Relaxed structures from a DFT study of an adlayer of CHC on N-terminated ε-TaN(10-11)

They can include metastable forms and reference structures, such as a clean host or a free molecule. Learned potentials proposed many of the starting structures, and made any amorphous part.

A slab (C18H9N48Ta48), relaxed in rev-vdW-DF2 with the first 56 atoms held:
123
Lattice="10.7408 0 0 0 10.4199 0 0 0 27.5" pbc="T T F"
N 3.712 1.023 6
N 9.083 3.628 6
N 3.712 6.233 6
N 9.083 8.838 6
Ta 5.541 0 6.553
Ta 0.17 2.605 6.553
Ta 5.541 5.21 6.553
Ta 0.17 7.815 6.553
Ta 2.224 0 6.961
N 7.594 0.559 6.961
Ta 7.594 2.605 6.961
N 2.224 3.164 6.961
Ta 2.224 5.21 6.961
N 7.594 5.769 6.961
Ta 7.594 7.815 6.961
N 2.224 8.374 6.961
Ta 9.648 0 7.369
Ta 4.277 2.605 7.369
Ta 9.648 5.21 7.369
Ta 4.277 7.815 7.369
N 0.735 1.023 7.922
N 6.106 3.628 7.922
N 0.735 6.233 7.922
N 6.106 8.838 7.922
N 5.292 1.023 8.447
N 10.662 3.628 8.447
N 5.292 6.233 8.447
N 10.662 8.838 8.447
Ta 7.12 0 9
Ta 1.75 2.605 9
Ta 7.12 5.21 9
Ta 1.75 7.815 9
Ta 3.803 0 9.408
N 9.174 0.559 9.408
Ta 9.174 2.605 9.408
N 3.803 3.164 9.408
Ta 3.803 5.21 9.408
N 9.174 5.769 9.408
Ta 9.174 7.815 9.408
N 3.803 8.374 9.408
Ta 0.486 0 9.816
Ta 5.857 2.605 9.816
Ta 0.486 5.21 9.816
Ta 5.857 7.815 9.816
N 2.315 1.023 10.369
N 7.685 3.628 10.369
N 2.315 6.233 10.369
N 7.685 8.838 10.369
N 6.872 1.023 10.894
N 1.501 3.628 10.894
N 6.872 6.233 10.894
N 1.501 8.838 10.894
Ta 8.7 0 11.447
Ta 3.33 2.605 11.447
Ta 8.7 5.21 11.447
Ta 3.33 7.815 11.447
Ta 10.733 2.603 11.82
Ta 5.361 5.213 11.817
Ta -0.001 7.822 11.846
N 5.385 8.379 11.845
Ta 5.363 10.418 11.817
N 0.012 0.564 11.86
N 5.373 3.175 11.861
N 0.017 5.783 11.852
Ta 2.066 0.001 12.278
Ta 7.433 2.617 12.261
Ta 2.08 5.211 12.269
Ta 7.444 7.814 12.264
N 3.906 1.004 12.807
N 9.263 3.621 12.788
N 3.892 6.222 12.778
N 9.269 8.821 12.846
N 8.432 1.043 13.317
N 8.448 6.225 13.301
N 3.079 8.842 13.302
N 3.054 3.625 13.381
Ta 10.318 5.139 13.917
Ta 4.927 7.734 13.916
Ta 4.938 2.525 13.962
Ta 10.295 10.377 13.96
N 6.931 3.201 14.217
N 1.576 5.779 14.23
N 6.913 8.358 14.213
N 1.567 0.544 14.27
Ta 1.499 2.559 14.295
Ta 6.927 5.217 14.34
Ta 1.603 7.781 14.297
Ta 6.962 10.378 14.348
Ta 8.905 2.627 14.786
Ta 8.882 7.768 14.773
Ta 3.619 10.378 14.791
Ta 3.559 5.224 14.856
N 5.422 0.892 15.093
N 10.727 3.491 15.1
N 5.348 6.105 15.118
N 0.022 8.731 15.331
C 8.597 5.466 15.625
C 3.179 8.011 15.646
C 8.588 0.33 15.666
C 3.181 2.47 15.761
C 4.251 3.436 15.844
C 9.793 0.823 15.928
C 9.726 6.083 15.949
C 4.335 8.644 15.931
H 5.164 8.49 16.63
C 0.258 8.838 16.649
C 3.05 1.424 16.656
H 4.92 3.42 16.712
H 10.556 6.012 16.656
C 8.035 8.311 16.686
H 10.352 1.179 16.791
C 8.163 3.051 16.763
C 2.723 5.458 16.812
C 3.061 0.266 17.123
C 7.457 8.673 17.71
H 2.834 9.919 17.841
C 7.681 3.284 17.868
C 2.178 5.537 17.91
C 0.445 8.879 17.85
H 7.016 9.002 18.63
H 7.272 3.501 18.835
H 1.713 5.609 18.873
H 0.565 8.903 18.912

A slab (C18H9N48Ta48), relaxed in rev-vdW-DF2 with the first 56 atoms held:
123
Lattice="10.7408 0 0 0 10.4199 0 0 0 27.5" pbc="T T F"
N 3.712 1.023 6
N 9.083 3.628 6
N 3.712 6.233 6
N 9.083 8.838 6
Ta 5.541 0 6.553
Ta 0.17 2.605 6.553
Ta 5.541 5.21 6.553
Ta 0.17 7.815 6.553
Ta 2.224 0 6.961
N 7.594 0.559 6.961
Ta 7.594 2.605 6.961
N 2.224 3.164 6.961
Ta 2.224 5.21 6.961
N 7.594 5.769 6.961
Ta 7.594 7.815 6.961
N 2.224 8.374 6.961
Ta 9.648 0 7.369
Ta 4.277 2.605 7.369
Ta 9.648 5.21 7.369
Ta 4.277 7.815 7.369
N 0.735 1.023 7.922
N 6.106 3.628 7.922
N 0.735 6.233 7.922
N 6.106 8.838 7.922
N 5.292 1.023 8.447
N 10.662 3.628 8.447
N 5.292 6.233 8.447
N 10.662 8.838 8.447
Ta 7.12 0 9
Ta 1.75 2.605 9
Ta 7.12 5.21 9
Ta 1.75 7.815 9
Ta 3.803 0 9.408
N 9.174 0.559 9.408
Ta 9.174 2.605 9.408
N 3.803 3.164 9.408
Ta 3.803 5.21 9.408
N 9.174 5.769 9.408
Ta 9.174 7.815 9.408
N 3.803 8.374 9.408
Ta 0.486 0 9.816
Ta 5.857 2.605 9.816
Ta 0.486 5.21 9.816
Ta 5.857 7.815 9.816
N 2.315 1.023 10.369
N 7.685 3.628 10.369
N 2.315 6.233 10.369
N 7.685 8.838 10.369
N 6.872 1.023 10.894
N 1.501 3.628 10.894
N 6.872 6.233 10.894
N 1.501 8.838 10.894
Ta 8.7 0 11.447
Ta 3.33 2.605 11.447
Ta 8.7 5.21 11.447
Ta 3.33 7.815 11.447
N 0.018 0.551 11.837
Ta 0.014 2.597 11.848
Ta 5.332 5.229 11.771
N 5.379 8.367 11.84
N 5.395 3.202 11.895
N 0.003 5.774 11.858
Ta 0.013 7.806 11.87
Ta 5.386 10.412 11.852
Ta 7.434 7.828 12.245
Ta 2.068 10.402 12.247
Ta 7.455 2.602 12.287
Ta 2.085 5.224 12.284
N 3.905 6.256 12.706
N 3.92 1.005 12.83
N 9.291 3.595 12.841
N 9.258 8.82 12.79
N 8.477 1.014 13.279
N 3.039 8.796 13.295
N 3.095 3.642 13.394
N 8.311 6.156 13.398
Ta 4.889 7.82 13.888
Ta 10.294 10.356 13.898
Ta 4.917 2.524 13.978
Ta 10.211 5.195 13.954
N 1.548 0.478 14.233
N 1.491 5.781 14.19
Ta 1.59 2.493 14.262
N 6.966 3.159 14.272
N 6.907 8.326 14.251
Ta 7.054 10.335 14.307
Ta 1.679 7.755 14.404
Ta 3.539 0.018 14.69
N 5.66 6.046 14.723
Ta 8.898 7.767 14.682
Ta 8.999 2.489 14.805
Ta 7.325 4.971 15.028
N 0.089 3.515 15.246
Ta 3.103 4.978 15.246
N 5.529 0.812 15.332
N 0.037 8.693 15.277
C 3.337 2.041 15.622
C 8.601 0.122 15.666
C 3.564 7.168 15.711
C 9.493 5.922 15.775
C 3.545 8.597 15.835
C 9.77 0.804 15.914
C 4.144 3.074 15.999
C 1.178 3.934 15.954
C 5.536 5.758 16.031
C 8.602 6.628 16.493
C 8.038 3.682 16.614
C 4.368 6.263 16.634
C 0.349 8.732 16.581
H 10.537 0.65 16.68
C 5.635 0.809 16.667
H 4.696 3.141 16.944
C 1.79 4.669 16.87
H 3.8 8.967 16.852
C 8.595 2.795 17.28
H 8.241 6.565 17.522
H 1.418 5.201 17.749
H 4.177 6.246 17.709
C 0.662 8.709 17.759
C 5.702 0.73 17.881
H 8.942 2.135 18.052
H 0.946 8.697 18.789
H 5.816 0.695 18.942

A slab (C18H9N48Ta48), relaxed in rev-vdW-DF2 with the first 56 atoms held:
123
Lattice="10.7408 0 0 0 10.4199 0 0 0 27.5" pbc="T T F"
N 3.712 1.023 6
N 9.083 3.628 6
N 3.712 6.233 6
N 9.083 8.838 6
Ta 5.541 0 6.553
Ta 0.17 2.605 6.553
Ta 5.541 5.21 6.553
Ta 0.17 7.815 6.553
Ta 2.224 0 6.961
N 7.594 0.559 6.961
Ta 7.594 2.605 6.961
N 2.224 3.164 6.961
Ta 2.224 5.21 6.961
N 7.594 5.769 6.961
Ta 7.594 7.815 6.961
N 2.224 8.374 6.961
Ta 9.648 0 7.369
Ta 4.277 2.605 7.369
Ta 9.648 5.21 7.369
Ta 4.277 7.815 7.369
N 0.735 1.023 7.922
N 6.106 3.628 7.922
N 0.735 6.233 7.922
N 6.106 8.838 7.922
N 5.292 1.023 8.447
N 10.662 3.628 8.447
N 5.292 6.233 8.447
N 10.662 8.838 8.447
Ta 7.12 0 9
Ta 1.75 2.605 9
Ta 7.12 5.21 9
Ta 1.75 7.815 9
Ta 3.803 0 9.408
N 9.174 0.559 9.408
Ta 9.174 2.605 9.408
N 3.803 3.164 9.408
Ta 3.803 5.21 9.408
N 9.174 5.769 9.408
Ta 9.174 7.815 9.408
N 3.803 8.374 9.408
Ta 0.486 0 9.816
Ta 5.857 2.605 9.816
Ta 0.486 5.21 9.816
Ta 5.857 7.815 9.816
N 2.315 1.023 10.369
N 7.685 3.628 10.369
N 2.315 6.233 10.369
N 7.685 8.838 10.369
N 6.872 1.023 10.894
N 1.501 3.628 10.894
N 6.872 6.233 10.894
N 1.501 8.838 10.894
Ta 8.7 0 11.447
Ta 3.33 2.605 11.447
Ta 8.7 5.21 11.447
Ta 3.33 7.815 11.447
N 0.021 0.568 11.845
N 5.383 3.161 11.847
Ta 5.385 5.204 11.849
Ta 5.386 0.004 11.87
Ta 0.01 2.607 11.851
N 0.014 5.769 11.871
Ta 0.012 7.82 11.897
N 5.378 8.378 11.865
Ta 2.084 0.001 12.246
Ta 7.422 2.6 12.252
Ta 2.072 5.228 12.262
Ta 7.433 7.814 12.272
N 3.909 1.028 12.816
N 9.284 3.623 12.833
N 3.922 6.233 12.82
N 9.27 8.857 12.833
N 3.108 3.664 13.244
N 8.406 1.013 13.28
N 8.447 6.215 13.274
N 3.014 8.837 13.376
Ta 10.285 0.091 13.939
Ta 4.881 2.616 13.932
Ta 10.294 5.227 13.934
Ta 4.937 7.812 13.937
N 1.622 0.66 14.216
N 6.907 3.145 14.242
Ta 6.991 5.152 14.235
N 1.541 5.732 14.243
Ta 1.69 2.705 14.334
N 6.932 8.336 14.278
Ta 7.029 10.375 14.361
Ta 1.456 7.764 14.459
Ta 8.919 2.699 14.714
Ta 3.566 5.297 14.736
Ta 8.973 7.959 14.742
Ta 3.6 10.345 14.729
N 5.395 0.919 15.315
N 0.114 3.595 15.35
N 5.543 6.159 15.281
C 1.194 10.13 15.284
C 8.857 9.833 15.529
C 8.632 4.613 15.621
C 3.35 7.242 15.629
C 3.15 3.028 15.727
C 8.933 0.791 15.815
C 4.354 3.644 15.915
C 8.7 5.925 15.916
N 0.078 7.623 15.915
C 3.956 8.423 15.948
C 2.131 9.943 16.26
C 5.589 0.999 16.644
C 0.328 4.043 16.598
C 5.849 6.445 16.551
H 5.089 3.605 16.726
H 9.12 1.065 16.875
H 4.362 8.633 16.95
H 8.745 6.239 16.977
C 0.023 7.815 17.204
H 1.934 9.385 17.176
C 0.541 4.457 17.721
C 6.14 6.718 17.702
C 5.788 1.016 17.845
C 10.688 7.983 18.416
H 0.756 4.844 18.694
H 6.416 6.938 18.711
H 5.964 1.05 18.898
H 10.637 8.144 19.471

A slab (C20H10N48Ta48), relaxed in rev-vdW-DF2 with the first 56 atoms held:
126
Lattice="10.7408 0 0 0 10.4199 0 0 0 27.5" pbc="T T F"
N 3.712 1.023 6
N 9.083 3.628 6
N 3.712 6.233 6
N 9.083 8.838 6
Ta 5.541 0 6.553
Ta 0.17 2.605 6.553
Ta 5.541 5.21 6.553
Ta 0.17 7.815 6.553
Ta 2.224 0 6.961
N 7.594 0.559 6.961
Ta 7.594 2.605 6.961
N 2.224 3.164 6.961
Ta 2.224 5.21 6.961
N 7.594 5.769 6.961
Ta 7.594 7.815 6.961
N 2.224 8.374 6.961
Ta 9.648 0 7.369
Ta 4.277 2.605 7.369
Ta 9.648 5.21 7.369
Ta 4.277 7.815 7.369
N 0.735 1.023 7.922
N 6.106 3.628 7.922
N 0.735 6.233 7.922
N 6.106 8.838 7.922
N 5.292 1.023 8.447
N 10.662 3.628 8.447
N 5.292 6.233 8.447
N 10.662 8.838 8.447
Ta 7.12 0 9
Ta 1.75 2.605 9
Ta 7.12 5.21 9
Ta 1.75 7.815 9
Ta 3.803 0 9.408
N 9.174 0.559 9.408
Ta 9.174 2.605 9.408
N 3.803 3.164 9.408
Ta 3.803 5.21 9.408
N 9.174 5.769 9.408
Ta 9.174 7.815 9.408
N 3.803 8.374 9.408
Ta 0.486 0 9.816
Ta 5.857 2.605 9.816
Ta 0.486 5.21 9.816
Ta 5.857 7.815 9.816
N 2.315 1.023 10.369
N 7.685 3.628 10.369
N 2.315 6.233 10.369
N 7.685 8.838 10.369
N 6.872 1.023 10.894
N 1.501 3.628 10.894
N 6.872 6.233 10.894
N 1.501 8.838 10.894
Ta 8.7 0 11.447
Ta 3.33 2.605 11.447
Ta 8.7 5.21 11.447
Ta 3.33 7.815 11.447
Ta 5.371 0.002 11.834
Ta 0.004 2.611 11.848
N 5.391 3.179 11.846
Ta 5.367 5.216 11.832
Ta 0.005 7.814 11.843
N 0.01 0.573 11.853
N 0.011 5.774 11.852
N 5.376 8.38 11.856
Ta 2.061 0.011 12.264
Ta 7.455 2.616 12.266
Ta 2.068 5.201 12.273
Ta 7.425 7.82 12.277
N 3.898 1.02 12.786
N 9.27 3.611 12.843
N 3.883 6.207 12.819
N 9.262 8.833 12.817
N 8.43 1.017 13.303
N 3.097 3.621 13.29
N 8.431 6.249 13.294
N 3.036 8.869 13.309
Ta 4.944 2.559 13.921
Ta 10.311 5.171 13.939
Ta 4.828 7.807 13.887
Ta 10.285 10.397 13.941
N 1.57 0.579 14.229
N 6.926 3.186 14.23
Ta 1.623 2.573 14.311
Ta 6.962 5.208 14.304
N 1.563 5.743 14.251
Ta 1.621 7.745 14.322
Ta 6.934 0.028 14.389
N 6.866 8.328 14.453
Ta 9.031 7.747 14.689
Ta 3.567 0.053 14.787
Ta 8.882 2.55 14.788
Ta 3.546 5.179 14.802
N 5.366 0.951 15.126
N 5.321 6.221 15.219
N 0.043 3.514 15.314
N 0.06 8.726 15.341
C 3.212 2.92 15.643
C 8.546 0.265 15.695
C 8.589 5.171 15.67
C 7.219 7.584 15.652
C 3.168 8.148 15.702
C 9.739 0.867 15.907
C 4.372 3.507 15.95
C 9.644 5.941 15.948
C 4.372 8.684 15.888
C 6.325 6.577 16.1
H 5.223 3.315 16.613
C 0.341 3.624 16.617
H 10.452 0.945 16.732
C 2.924 5.881 16.743
C 10.706 8.751 16.679
H 4.998 8.929 16.745
C 2.858 0.45 16.782
C 8.075 2.925 16.762
H 10.223 6.116 16.86
H 6.426 6.091 17.076
C 0.584 3.672 17.808
C 2.584 6.4 17.806
C 2.444 0.637 17.921
C 7.537 3.04 17.862
C 10.556 8.71 17.886
H 2.269 6.874 18.715
H 7.104 3.129 18.839
H 0.87 3.739 18.834
H 2.077 0.821 18.911
H 10.427 8.73 18.946

A slab (C20H10N48Ta48), relaxed in rev-vdW-DF2 with the first 56 atoms held:
126
Lattice="10.7408 0 0 0 10.4199 0 0 0 27.5" pbc="T T F"
N 3.712 1.023 6
N 9.083 3.628 6
N 3.712 6.233 6
N 9.083 8.838 6
Ta 5.541 0 6.553
Ta 0.17 2.605 6.553
Ta 5.541 5.21 6.553
Ta 0.17 7.815 6.553
Ta 2.224 0 6.961
N 7.594 0.559 6.961
Ta 7.594 2.605 6.961
N 2.224 3.164 6.961
Ta 2.224 5.21 6.961
N 7.594 5.769 6.961
Ta 7.594 7.815 6.961
N 2.224 8.374 6.961
Ta 9.648 0 7.369
Ta 4.277 2.605 7.369
Ta 9.648 5.21 7.369
Ta 4.277 7.815 7.369
N 0.735 1.023 7.922
N 6.106 3.628 7.922
N 0.735 6.233 7.922
N 6.106 8.838 7.922
N 5.292 1.023 8.447
N 10.662 3.628 8.447
N 5.292 6.233 8.447
N 10.662 8.838 8.447
Ta 7.12 0 9
Ta 1.75 2.605 9
Ta 7.12 5.21 9
Ta 1.75 7.815 9
Ta 3.803 0 9.408
N 9.174 0.559 9.408
Ta 9.174 2.605 9.408
N 3.803 3.164 9.408
Ta 3.803 5.21 9.408
N 9.174 5.769 9.408
Ta 9.174 7.815 9.408
N 3.803 8.374 9.408
Ta 0.486 0 9.816
Ta 5.857 2.605 9.816
Ta 0.486 5.21 9.816
Ta 5.857 7.815 9.816
N 2.315 1.023 10.369
N 7.685 3.628 10.369
N 2.315 6.233 10.369
N 7.685 8.838 10.369
N 6.872 1.023 10.894
N 1.501 3.628 10.894
N 6.872 6.233 10.894
N 1.501 8.838 10.894
Ta 8.7 0 11.447
Ta 3.33 2.605 11.447
Ta 8.7 5.21 11.447
Ta 3.33 7.815 11.447
Ta 5.369 0.006 11.842
Ta 0.014 2.605 11.84
N 5.391 3.159 11.842
Ta 10.737 7.823 11.85
N 5.372 8.382 11.835
N 0.012 0.574 11.861
Ta 5.382 5.204 11.856
N 0.007 5.777 11.856
Ta 7.428 7.817 12.235
Ta 2.072 0.006 12.282
Ta 7.437 2.585 12.267
Ta 2.067 5.223 12.265
N 3.885 1.02 12.787
N 9.302 3.627 12.815
N 3.914 6.222 12.845
N 9.266 8.851 12.821
N 3.093 3.657 13.271
N 8.413 6.213 13.286
N 8.378 0.967 13.405
N 3.063 8.847 13.353
Ta 10.314 0.025 13.945
Ta 4.928 2.557 13.913
Ta 10.301 5.242 13.946
Ta 4.913 7.808 13.914
N 1.551 5.793 14.245
N 6.898 8.325 14.166
N 1.589 0.583 14.256
Ta 1.666 2.6 14.321
N 6.936 3.122 14.269
Ta 6.963 5.164 14.287
Ta 1.549 7.781 14.284
Ta 6.86 10.37 14.366
Ta 8.944 2.81 14.708
Ta 8.863 7.841 14.692
Ta 3.552 5.167 14.759
Ta 3.585 0.039 14.851
N 5.351 0.956 15.132
N 0.238 3.662 15.336
N 5.42 6.154 15.279
N 10.738 8.777 15.303
C 8.673 4.667 15.542
C 3.201 2.892 15.659
C 9.845 0.981 15.807
C 8.921 5.99 15.849
C 3.17 7.857 15.76
C 4.338 8.695 15.815
C 4.378 3.515 15.912
C 7.96 9.105 16.217
C 0.293 3.932 16.638
C 5.832 6.248 16.551
C 2.956 6.774 16.604
C 0.107 8.742 16.644
H 5.128 3.43 16.703
H 4.996 8.625 16.684
C 7.166 9.924 16.737
C 9.37 1.624 16.765
C 2.95 0.401 16.866
H 9.11 6.243 16.91
C 2.881 5.606 17.032
H 6.54 0.001 17.459
H 9.103 2.015 17.731
H 2.663 4.821 17.731
C 6.196 6.288 17.713
C 0.27 4.136 17.841
C 0.188 8.612 17.85
C 2.625 0.615 18.03
H 6.568 6.367 18.711
H 0.319 4.376 18.881
H 0.32 8.571 18.909
H 2.312 0.816 19.035

A slab (C20H10N48Ta48), relaxed in rev-vdW-DF2 with the first 56 atoms held:
126
Lattice="10.7408 0 0 0 10.4199 0 0 0 27.5" pbc="T T F"
N 3.712 1.023 6
N 9.083 3.628 6
N 3.712 6.233 6
N 9.083 8.838 6
Ta 5.541 0 6.553
Ta 0.17 2.605 6.553
Ta 5.541 5.21 6.553
Ta 0.17 7.815 6.553
Ta 2.224 0 6.961
N 7.594 0.559 6.961
Ta 7.594 2.605 6.961
N 2.224 3.164 6.961
Ta 2.224 5.21 6.961
N 7.594 5.769 6.961
Ta 7.594 7.815 6.961
N 2.224 8.374 6.961
Ta 9.648 0 7.369
Ta 4.277 2.605 7.369
Ta 9.648 5.21 7.369
Ta 4.277 7.815 7.369
N 0.735 1.023 7.922
N 6.106 3.628 7.922
N 0.735 6.233 7.922
N 6.106 8.838 7.922
N 5.292 1.023 8.447
N 10.662 3.628 8.447
N 5.292 6.233 8.447
N 10.662 8.838 8.447
Ta 7.12 0 9
Ta 1.75 2.605 9
Ta 7.12 5.21 9
Ta 1.75 7.815 9
Ta 3.803 0 9.408
N 9.174 0.559 9.408
Ta 9.174 2.605 9.408
N 3.803 3.164 9.408
Ta 3.803 5.21 9.408
N 9.174 5.769 9.408
Ta 9.174 7.815 9.408
N 3.803 8.374 9.408
Ta 0.486 0 9.816
Ta 5.857 2.605 9.816
Ta 0.486 5.21 9.816
Ta 5.857 7.815 9.816
N 2.315 1.023 10.369
N 7.685 3.628 10.369
N 2.315 6.233 10.369
N 7.685 8.838 10.369
N 6.872 1.023 10.894
N 1.501 3.628 10.894
N 6.872 6.233 10.894
N 1.501 8.838 10.894
Ta 8.7 0 11.447
Ta 3.33 2.605 11.447
Ta 8.7 5.21 11.447
Ta 3.33 7.815 11.447
Ta 5.362 0.002 11.815
N 5.378 3.173 11.848
Ta 5.362 5.212 11.815
N 5.378 8.383 11.848
N 0.011 0.575 11.857
Ta 0.003 2.613 11.856
N 0.011 5.785 11.857
Ta 0.003 7.823 11.857
Ta 7.434 2.614 12.261
Ta 2.067 5.208 12.265
Ta 7.433 7.824 12.261
Ta 2.066 10.418 12.265
N 3.893 1.005 12.783
N 9.271 3.626 12.841
N 3.893 6.215 12.783
N 9.27 8.836 12.841
N 8.428 1.035 13.302
N 3.072 3.629 13.312
N 8.428 6.246 13.303
N 3.072 8.839 13.312
Ta 4.916 2.536 13.942
Ta 10.3 5.188 13.947
Ta 4.917 7.745 13.942
Ta 10.299 10.398 13.945
N 1.582 0.567 14.231
N 6.918 3.182 14.205
N 1.584 5.778 14.23
N 6.918 8.393 14.206
Ta 1.615 2.554 14.324
Ta 6.927 5.203 14.347
Ta 1.615 7.764 14.325
Ta 6.925 10.416 14.344
Ta 8.864 2.609 14.746
Ta 8.861 7.821 14.747
Ta 3.586 5.208 14.769
Ta 3.585 10.417 14.769
N 5.361 0.901 15.104
N 5.362 6.11 15.105
N 0.022 3.536 15.334
N 0.02 8.746 15.334
C 8.583 0.35 15.636
C 8.588 5.565 15.635
C 3.191 2.918 15.701
C 3.193 8.128 15.701
C 9.766 0.882 15.916
C 4.4 3.422 15.921
C 9.773 6.088 15.916
C 4.402 8.633 15.921
C 2.967 0.593 16.744
C 8.051 3.152 16.678
H 5.084 3.611 16.747
C 0.246 3.67 16.651
C 2.968 5.803 16.745
C 8.049 8.338 16.686
H 5.088 8.821 16.746
C 0.245 8.881 16.651
H 10.386 1.167 16.768
H 10.38 6.397 16.77
C 7.489 3.503 17.713
C 7.488 8.656 17.732
C 2.621 1.008 17.848
C 2.622 6.218 17.849
C 0.422 3.709 17.853
C 0.421 8.919 17.854
H 7.054 3.817 18.642
H 7.054 8.942 18.67
H 2.308 1.387 18.801
H 2.31 6.596 18.802
H 0.605 3.815 18.9
H 0.612 9.024 18.899

A slab (C20H10N48Ta48), relaxed in rev-vdW-DF2 with the first 56 atoms held:
126
Lattice="10.7408 0 0 0 10.4199 0 0 0 27.5" pbc="T T F"
N 3.712 1.023 6
N 9.083 3.628 6
N 3.712 6.233 6
N 9.083 8.838 6
Ta 5.541 0 6.553
Ta 0.17 2.605 6.553
Ta 5.541 5.21 6.553
Ta 0.17 7.815 6.553
Ta 2.224 0 6.961
N 7.594 0.559 6.961
Ta 7.594 2.605 6.961
N 2.224 3.164 6.961
Ta 2.224 5.21 6.961
N 7.594 5.769 6.961
Ta 7.594 7.815 6.961
N 2.224 8.374 6.961
Ta 9.648 0 7.369
Ta 4.277 2.605 7.369
Ta 9.648 5.21 7.369
Ta 4.277 7.815 7.369
N 0.735 1.023 7.922
N 6.106 3.628 7.922
N 0.735 6.233 7.922
N 6.106 8.838 7.922
N 5.292 1.023 8.447
N 10.662 3.628 8.447
N 5.292 6.233 8.447
N 10.662 8.838 8.447
Ta 7.12 0 9
Ta 1.75 2.605 9
Ta 7.12 5.21 9
Ta 1.75 7.815 9
Ta 3.803 0 9.408
N 9.174 0.559 9.408
Ta 9.174 2.605 9.408
N 3.803 3.164 9.408
Ta 3.803 5.21 9.408
N 9.174 5.769 9.408
Ta 9.174 7.815 9.408
N 3.803 8.374 9.408
Ta 0.486 0 9.816
Ta 5.857 2.605 9.816
Ta 0.486 5.21 9.816
Ta 5.857 7.815 9.816
N 2.315 1.023 10.369
N 7.685 3.628 10.369
N 2.315 6.233 10.369
N 7.685 8.838 10.369
N 6.872 1.023 10.894
N 1.501 3.628 10.894
N 6.872 6.233 10.894
N 1.501 8.838 10.894
Ta 8.7 0 11.447
Ta 3.33 2.605 11.447
Ta 8.7 5.21 11.447
Ta 3.33 7.815 11.447
N 0.016 0.56 11.841
Ta 5.388 5.212 11.849
N 0.01 5.76 11.846
Ta 0.006 7.803 11.836
Ta 5.377 0.007 11.861
Ta 0.018 2.606 11.874
N 5.378 3.179 11.851
N 5.384 8.39 11.877
Ta 2.078 10.418 12.236
Ta 7.432 2.593 12.271
Ta 2.066 5.208 12.251
Ta 7.438 7.842 12.288
N 3.897 1.031 12.82
N 9.253 3.607 12.84
N 3.933 6.242 12.816
N 9.274 8.83 12.8
N 8.437 0.991 13.299
N 3.021 3.61 13.333
N 8.448 6.263 13.319
N 3.021 8.822 13.322
Ta 4.864 2.648 13.932
Ta 10.283 5.176 13.919
Ta 10.329 10.356 13.884
Ta 4.957 7.849 13.958
N 1.55 0.57 14.185
Ta 1.539 2.558 14.223
N 6.909 3.137 14.228
Ta 7.046 5.135 14.339
N 1.546 5.715 14.263
Ta 1.497 7.769 14.272
N 6.976 8.44 14.314
Ta 6.98 0.028 14.472
Ta 3.466 0.004 14.738
Ta 3.552 5.442 14.71
Ta 8.916 2.546 14.773
Ta 8.968 7.846 14.822
N 0.026 8.747 15.1
N 5.233 1.048 15.246
N 0.038 3.543 15.282
N 5.593 6.208 15.33
C 8.694 0.351 15.621
C 3.291 7.301 15.571
C 8.634 5.543 15.666
C 4.258 3.55 15.811
C 9.854 6.035 15.884
C 3.721 8.558 15.916
C 9.819 0.946 15.979
C 5.826 0.719 16.367
H 10.686 0.73 16.61
C 0.428 3.72 16.551
C 5.72 6.523 16.62
C 2.74 0.609 16.668
C 8.129 3.248 16.658
H 10.473 6.28 16.741
C 3.832 4.215 16.779
C 8.693 8.177 16.949
C 6.693 0.058 16.975
H 4.057 8.732 16.951
C 7.551 3.733 17.632
C 0.759 3.894 17.709
H 3.547 4.618 17.732
C 2.26 0.874 17.767
C 5.774 6.779 17.81
H 7.241 10.015 17.775
C 8.797 8.278 18.167
H 7.054 4.176 18.473
H 1.844 1.121 18.723
H 1.052 4.004 18.73
H 5.964 7.08 18.817
H 8.879 8.352 19.233
